Relaxed surfaces of BaZrTeO6 (P312)

Miller indices refer to the conventional cell with roughly a = 5.4 Å, c = 5.8 Å. A slab's termination, or an adsorbate's site, needn't be the most stable one. Unless it was free, the lattice is the bulk crystal's, which may come from another functional.

A (0001) slab (6 Ba, 36 O, 6 Te and 6 Zr atoms), relaxed in r2SCAN:
54
Lattice="5.4492 0 0 0 9.4383 0 0 0 32.8203" pbc="T T F"
Ba 0.144 9.207 8.412
O 1.818 2.69 9.505
O 4.409 1.631 9.63
O 4.872 4.891 9.602
O 1.436 6.804 9.624
O 2.208 0.057 9.687
O 4.38 7.605 9.765
Zr 0.099 3.208 10.528
Te 2.796 1.588 10.738
Te 5.414 6.297 10.766
Zr 2.663 7.828 10.963
O 3.814 2.865 11.738
O 1.239 1.897 11.837
O 0.729 4.836 11.762
O 3.323 0.135 11.92
O 3.822 6.366 11.876
O 0.845 7.576 11.962
Ba 0.033 0.196 13.591
Ba 2.715 4.534 13.57
O 2.1 0.094 15.297
O 4.204 1.839 15.303
O 1.642 2.783 15.312
O 4.827 4.838 15.325
O 1.669 6.415 15.305
O 4.611 7.607 15.301
Zr 2.802 7.862 16.336
Te 2.651 1.57 16.432
Te 0.074 6.289 16.388
Zr 5.372 3.143 16.484
O 3.346 0.119 17.496
O 1.055 1.696 17.515
O 3.562 2.888 17.519
O 0.624 4.813 17.523
O 3.969 6.558 17.517
O 1.083 7.502 17.509
Ba 2.691 4.915 19.229
Ba 0.009 9.253 19.25
O 4.351 1.647 20.944
O 1.879 2.857 20.858
O 4.85 4.854 20.901
O 1.485 6.616 20.984
O 1.995 0.117 21.058
O 4.36 7.584 21.082
Zr 0.062 3.109 21.857
Te 2.76 1.578 22.055
Te 5.377 6.307 22.082
Zr 2.625 7.927 22.292
O 3.794 2.886 23.055
O 0.517 4.776 23.134
O 3.302 0.172 23.218
O 1.289 2.085 23.197
O 3.765 6.35 23.191
O 0.906 7.409 23.315
Ba 2.58 4.488 24.408

A (0001) slab (3 Ba, 18 O, 3 Te and 3 Zr atoms), relaxed in r2SCAN with the first 9 atoms held:
27
Lattice="5.4492 0 0 -2.7246 4.7191 0 0 0 31.0861" pbc="T T F"
O 2.101 0.11 13.573
O 4.303 1.764 13.573
O 1.77 2.845 13.573
Te 2.725 1.573 14.676
Zr 0 3.146 14.676
O 3.348 0.11 15.778
O 1.146 1.764 15.778
O 3.679 2.845 15.778
Ba 0 0 17.513
O 1.997 0.162 8.046
O 4.31 1.648 8.046
O 1.867 2.909 8.046
Zr 0 3.146 8.831
Te 2.725 1.573 9.112
O 3.244 0.061 10.203
O 1.156 1.879 10.203
O 3.774 2.779 10.203
Ba 0 0 11.641
O 2.007 0.112 19.514
O 4.349 1.682 19.514
O 1.818 2.925 19.514
Zr 0 3.146 20.471
Te 2.725 1.573 20.598
O 3.191 0.044 21.792
O 1.167 1.934 21.792
O 3.816 2.741 21.792
Ba 0 0 22.886

A (11-22) slab (6 Ba, 36 O, 6 Te and 6 Zr atoms), relaxed in r2SCAN:
54
Lattice="7.8665 0 0 0 9.4383 0 0 0 26.2527" pbc="T T F"
O 4.33 9.265 7.385
O 2.256 6.991 8.027
O 5.296 6.893 8.204
O 2.197 2.464 8.292
O 5.534 2.835 8.325
Zr 3.855 1.607 8.42
Ba 0.419 0.21 8.573
Te 3.727 7.895 8.568
O 2.852 9.393 9.407
O 7.11 4.61 9.864
Ba 1.929 4.617 10.029
Zr 5.87 6.257 10.106
O 7.378 1.898 10.194
Te 5.895 3.133 10.179
O 7.29 7.827 10.224
O 4.512 1.808 10.386
O 4.628 4.559 10.394
O 4.038 7.301 10.363
O 0.992 9.36 11.835
O 1.218 6.616 11.97
Ba 3.694 0.012 12.142
O 6.186 3.033 12.097
Te 7.631 7.9 12.139
O 1.46 2.941 12.23
O 6.233 6.583 12.157
Zr 7.671 1.603 12.299
O 6.421 9.359 12.524
O 3.016 4.64 13.729
Zr 1.766 6.322 13.954
O 0.11 7.66 14.023
O 3.204 1.864 14.096
Te 1.806 3.181 14.113
Ba 5.743 4.731 14.111
O 3.251 7.753 14.156
O 0.352 1.897 14.283
O 0.578 4.641 14.417
O 5.399 2.582 15.889
O 4.925 6.527 15.867
O 4.809 9.278 15.859
O 2.147 3.108 16.029
Zr 3.567 1.538 16.147
O 2.059 6.617 16.059
Te 3.542 7.852 16.074
Ba 7.508 9.336 16.224
O 2.326 9.329 16.389
O 6.585 4.674 16.846
Te 5.71 3.176 17.684
Ba 1.151 4.929 17.68
Zr 5.582 6.326 17.833
O 3.903 7.554 17.928
O 4.141 2.174 18.048
O 7.24 7.183 17.96
O 7.181 2.272 18.225
O 5.106 4.545 18.868

A (10-11) slab (3 Ba, 18 O, 3 Te and 3 Zr atoms), relaxed in r2SCAN with the first 9 atoms held:
27
Lattice="5.4492 0 0 2.7246 7.3796 0 0 0 25.4128" pbc="T T F"
O 6.073 4.443 11.528
O 1.77 1.478 11.644
Zr 5.449 2.519 12.117
O 4.303 0.787 12.475
Ba 2.725 5.706 12.722
O 3.679 3.174 13.054
Te 2.725 1.513 13.327
O 4.825 7.109 13.746
O 1.146 2.483 13.885
O 4.389 4.534 8.09
O 0.468 0.109 8.162
Zr 2.781 5.748 8.692
O 1.557 3.842 8.867
Ba 2.617 1.376 8.985
O 6.3 6.231 9.433
Te 5.43 4.52 9.674
O 4.804 2.732 10.172
O 3.855 5.473 10.416
O 3.319 1.415 15.211
O 6.94 5.596 15.184
Zr 5.329 6.911 15.764
O 4.152 5.119 15.867
Ba 5.456 2.804 16.184
Te 2.543 5.729 16.742
O 0.812 0.009 16.755
O 6.531 6.738 17.436
O 2.278 4.171 17.635

A (10-12) slab (10 Ba, 60 O, 10 Te and 10 Zr atoms), relaxed in r2SCAN with the first 36 atoms held:
90
Lattice="10.8984 0 0 0 11.0122 0 0 0 27.9924" pbc="T T F"
O 4.825 7.956 11.761
O 10.275 7.956 11.761
Te 0 9.777 11.952
Te 5.449 9.777 11.952
O 0.955 0.423 12.242
O 6.404 0.423 12.242
Ba 0 2.923 12.763
Ba 5.449 2.923 12.763
O 1.77 6.254 12.783
O 7.219 6.254 12.783
O 3.871 10.509 12.799
O 9.32 10.509 12.799
O 4.303 5.328 13.34
O 9.752 5.328 13.34
Zr 0 7.081 13.573
Zr 5.449 7.081 13.573
O 0.624 9.092 13.651
O 6.073 9.092 13.651
O 2.101 3.911 14.192
O 7.55 3.911 14.192
Te 2.725 5.733 14.383
Te 8.174 5.733 14.383
O 3.679 7.39 14.673
O 9.129 7.39 14.673
O 4.494 2.21 15.215
O 9.944 2.21 15.215
O 1.146 6.464 15.23
O 6.595 6.464 15.23
Ba 2.725 9.89 15.194
Ba 8.174 9.89 15.194
O 1.579 1.284 15.771
O 7.028 1.284 15.771
Zr 2.725 3.036 16.004
Zr 8.174 3.036 16.004
O 3.348 5.047 16.082
O 8.798 5.047 16.082
O 1.73 3.512 8.102
O 7.352 3.604 8.08
Ba 10.773 0.456 8.218
O 4.282 2.581 8.49
O 9.881 2.685 8.538
Zr 5.551 4.238 8.924
O 5.74 6.119 9.038
O 0.612 6.296 8.995
Zr 0.173 4.484 9.086
O 7.876 1.048 9.266
O 2.027 1.076 9.361
Te 2.777 2.89 9.572
Te 8.281 2.924 9.578
O 3.717 4.499 10.049
O 9.171 4.585 10.042
Ba 2.857 6.963 10.211
Ba 7.902 6.919 10.281
O 9.942 10.304 10.338
O 4.477 10.225 10.37
O 6.656 3.499 10.515
O 1.232 3.605 10.598
O 1.563 9.372 10.886
O 7.058 9.358 10.972
Zr 2.762 0.098 11.077
Zr 8.158 0.153 11.101
O 3.394 2.071 11.239
O 8.849 2.149 11.292
O 10.226 10.878 16.646
Te 0.001 1.675 16.806
Te 5.436 1.732 16.823
O 4.719 10.953 16.752
O 0.901 3.358 17.095
O 6.466 3.354 17.187
O 1.624 8.965 17.432
Ba 0.071 5.928 17.456
Ba 5.385 5.896 17.46
O 6.98 9.011 17.526
O 9.3 2.409 17.702
O 3.934 2.547 17.657
O 4.247 8.31 17.801
O 9.626 8.343 17.896
Zr 0.045 9.973 18.44
O 0.522 0.943 18.541
O 6.138 0.971 18.51
Zr 5.329 10.015 18.503
Te 2.671 8.413 18.924
Te 8.092 8.637 19.007
O 2.516 6.613 19.105
O 7.826 6.925 19.516
Ba 8.229 1.427 19.744
O 9.225 10.073 19.667
O 3.709 9.754 19.768
O 1.15 8.995 19.905
O 6.727 9.562 19.99
